Relaxed crystal structures

Zr4CoCu (P4/mcc), relaxed in LDA:
{"group": "P4/mcc", "cell": {"a": 6.375, "c": 5.157}, "sites": [["Zr", "8m", 0.1555, 0.3288, 0], ["Co", "2a", 0, 0, 0.25], ["Cu", "2c", 0.5, 0.5, 0.25]]}

Zr5Ge2Sb2 (Cmce), relaxed in r2SCAN:
{"group": "Cmce", "cell": {"a": 14.25, "b": 7.388, "c": 7.316}, "sites": [["Zr", "4a", 0, 0, 0], ["Zr", "16g", 0.1272, 0.1627, 0.3338], ["Ge", "8f", 0, 0.1311, 0.6304], ["Sb", "8d", 0.2062, 0, 0]]}

Zr5Ge2Sb2 (Cmcm), relaxed in r2SCAN:
{"group": "Cmcm", "cell": {"a": 14.851, "b": 8.532, "c": 5.824}, "sites": [["Zr", "8e", 0.3398, 0, 0], ["Zr", "4c", 0, 0.2725, 0.25], ["Zr", "8g", 0.129, 0.8598, 0.25], ["Ge", "4a", 0, 0, 0], ["Ge", "4c", 0, 0.6043, 0.25], ["Sb", "8g", 0.3035, 0.6942, 0.25]]}

Zr3Ni5 (Cmcm), relaxed in r2SCAN:
{"group": "Cmcm", "cell": {"a": 8.246, "b": 6.401, "c": 8.944}, "sites": [["Zr", "4c", 0, 0.1507, 0.25], ["Zr", "8e", 0.2983, 0, 0], ["Ni", "4c", 0, 0.5503, 0.25], ["Ni", "8f", 0, 0.1749, 0.5575], ["Ni", "8g", 0.2146, 0.7955, 0.25]]}

Zr3TiAs4 (P3m1), relaxed in r2SCAN:
{"group": "P3m1", "cell": {"a": 3.788, "c": 12.675}, "sites": [["Zr", "1a", 0, 0, 0], ["Zr", "1a", 0, 0, 0.2725], ["Zr", "1b", "1/3", "2/3", 0.514], ["Ti", "1b", "1/3", "2/3", 0.7739], ["As", "1a", 0, 0, 0.6503], ["As", "1b", "1/3", "2/3", 0.136], ["As", "1c", "2/3", "1/3", 0.3931], ["As", "1c", "2/3", "1/3", 0.8774]]}

Zr3TiAs4 (Pm-3m), relaxed in r2SCAN:
{"group": "Pm-3m", "cell": {"a": 5.416}, "sites": [["Ti", "1a", 0, 0, 0], ["Zr", "3c", 0, 0.5, 0.5], ["As", "1b", 0.5, 0.5, 0.5], ["As", "3d", 0.5, 0, 0]]}
